Relaxed point defects in MgZnO2 (R-3m)

Each is one defect in a periodic cell, named by the atoms that it adds and removes. Nearby atoms may have rearranged, and its site needn't be the most stable one. Unless it was free, the lattice is the bulk crystal's, which may come from another functional.

One interstitial H atom (HMg20O40Zn20, charge +1), loosely relaxed in r2SCAN+rVV10:
81
Lattice="0 1.728 9.7241 -7.4823 -4.3199 4.862 7.4823 -4.3199 4.862" pbc="T T T"
Mg 0.001 -0.005 0.035
Zn -1.745 -0.963 2.357
Zn 1.748 -0.964 2.357
H 0.003 -0.337 2.895
O -4.491 -2.597 3.685
O -1.499 -2.57 3.687
O 1.5 -2.57 3.687
O 4.492 -2.597 3.684
O 0 0.02 3.804
Mg 0.001 -1.773 4.918
Mg -2.999 -1.739 4.878
Mg 3 -1.738 4.878
O -2.992 -3.474 6.04
O 0.001 -3.471 6.049
O 2.995 -3.473 6.04
O -1.496 -0.871 6.048
O 1.498 -0.871 6.048
O -5.99 -3.478 6.09
O 5.992 -3.477 6.09
Zn -2.922 -5.193 7.292
Zn 0.001 -5.197 7.3
Zn 2.925 -5.193 7.292
Zn -4.485 -2.594 7.295
Zn -1.5 -2.597 7.3
Zn 1.501 -2.597 7.3
Zn 4.486 -2.593 7.295
Zn 0.001 0 7.309
O -4.49 -4.337 8.549
O 4.49 -4.338 8.549
O -3 -1.744 8.541
O 3 -1.744 8.541
O 0 -6.924 8.568
O -1.491 -4.321 8.552
O 1.491 -4.321 8.552
O 0 -1.717 8.565
Mg -1.498 -6.052 9.726
Mg 1.5 -6.052 9.726
Mg -2.985 -3.465 9.725
Mg 2.987 -3.465 9.724
Mg 0.001 -3.448 9.726
Mg -1.505 -0.878 9.713
Mg 1.507 -0.878 9.713
Mg -5.939 -3.447 9.759
Mg 5.941 -3.447 9.759
O -2.984 -5.189 10.903
O 0.001 -5.165 10.888
O 2.986 -5.189 10.903
O -4.485 -2.604 10.908
O -1.495 -2.577 10.903
O 1.498 -2.577 10.903
O 4.487 -2.604 10.908
O 0.001 0.059 11.006
Zn 0.001 -6.79 12.122
Zn -4.491 -4.34 12.162
Zn -1.502 -4.301 12.155
Zn 1.503 -4.301 12.155
Zn 4.493 -4.34 12.162
Zn -3.015 -1.77 12.156
Zn 3.017 -1.771 12.156
Zn 0.001 -1.715 12.167
O -1.485 -6.064 13.411
O 1.485 -6.064 13.411
O -5.986 -3.462 13.432
O -2.984 -3.463 13.404
O 0 -3.455 13.406
O 2.985 -3.463 13.404
O 5.987 -3.462 13.432
Mg -2.973 -5.198 14.574
Mg 0.001 -5.191 14.593
Mg 2.975 -5.198 14.574
Mg -4.475 -2.593 14.569
Mg -1.494 -2.6 14.585
Mg 1.495 -2.6 14.585
Mg 4.477 -2.593 14.569
O -4.435 -4.355 15.712
O 4.438 -4.355 15.712
O 0.001 -6.936 15.76
O -1.484 -4.336 15.764
O 1.487 -4.336 15.764
Zn -1.484 -6.064 17.028
Zn 1.486 -6.064 17.028

One interstitial H atom (HMg20O40Zn20, charge -1), loosely relaxed in r2SCAN+rVV10:
81
Lattice="0 1.728 9.7241 -7.4823 -4.3199 4.862 7.4823 -4.3199 4.862" pbc="T T T"
Zn 1.505 -0.863 2.438
Zn -1.498 -0.86 2.451
O -1.495 -2.644 3.643
O -4.517 -2.607 3.69
O 1.527 -2.608 3.688
O 4.508 -2.597 3.681
O 0.001 0 3.696
Mg -3.002 -1.76 4.832
Mg 0.013 -1.76 4.833
Mg -7.475 -4.309 4.93
Mg 4.487 -4.311 4.927
Mg 3.004 -1.731 4.86
O -1.495 -1.088 5.92
O -3.016 -3.5 6.022
O 0.026 -3.5 6.022
O -5.987 -3.442 6.043
O 2.996 -3.445 6.042
O 1.483 -0.859 6.024
O 5.986 -3.402 6.12
Zn -2.987 -5.207 7.274
Zn -0.002 -5.207 7.272
Zn 2.979 -5.181 7.301
Zn -4.465 -2.582 7.267
Zn -1.494 -2.596 7.266
Zn 1.469 -2.58 7.267
Zn 4.487 -2.58 7.321
Zn -0.071 0.04 7.302
O -0.014 -6.915 8.544
O -4.479 -4.327 8.537
O -1.495 -4.318 8.528
O 1.485 -4.325 8.538
O -2.983 -1.711 8.536
O -0.01 -1.71 8.538
O 2.951 -1.708 8.489
O 4.486 -4.322 8.556
Mg -1.495 -6.053 9.723
Mg 1.488 -6.049 9.723
Mg -5.957 -3.453 9.697
Mg -2.981 -3.456 9.703
Mg -0.011 -3.455 9.704
Mg 2.964 -3.451 9.694
Mg 1.484 -0.86 9.719
Mg 5.984 -3.458 9.799
Mg -1.496 -0.869 9.783
O 4.303 -2.482 10.78
O -2.99 -5.178 10.884
O -0.001 -5.178 10.885
O 3.009 -5.178 10.887
O -4.447 -2.601 10.88
O -1.496 -2.612 10.884
O 1.456 -2.601 10.88
O 0.037 -0.021 10.976
H 5.98 -3.467 11.698
Zn -4.518 -4.314 12.128
Zn -1.497 -4.327 12.141
Zn 1.523 -4.314 12.128
Zn 3.003 -1.73 12.129
Zn 0.001 -6.899 12.185
Zn 4.553 -4.284 12.16
Zn -2.997 -1.748 12.151
Zn 0.009 -1.748 12.151
O -1.497 -6.035 13.422
O 1.536 -6.029 13.355
O -6.01 -3.458 13.402
O -3 -3.46 13.397
O 0.009 -3.461 13.396
O 3.019 -3.457 13.4
O 5.993 -3.447 13.786
Mg -3.014 -5.161 14.561
Mg 0.021 -5.163 14.562
Mg 3.008 -5.18 14.58
Mg -4.51 -2.597 14.576
Mg -1.495 -2.603 14.581
Mg 1.519 -2.598 14.575
O 0.185 -6.806 15.651
O -4.513 -4.291 15.746
O 1.522 -4.294 15.745
O -1.495 -4.338 15.764
O 4.453 -4.339 15.838
Zn -1.495 -6.133 17.035
Zn 1.498 -6.049 16.997
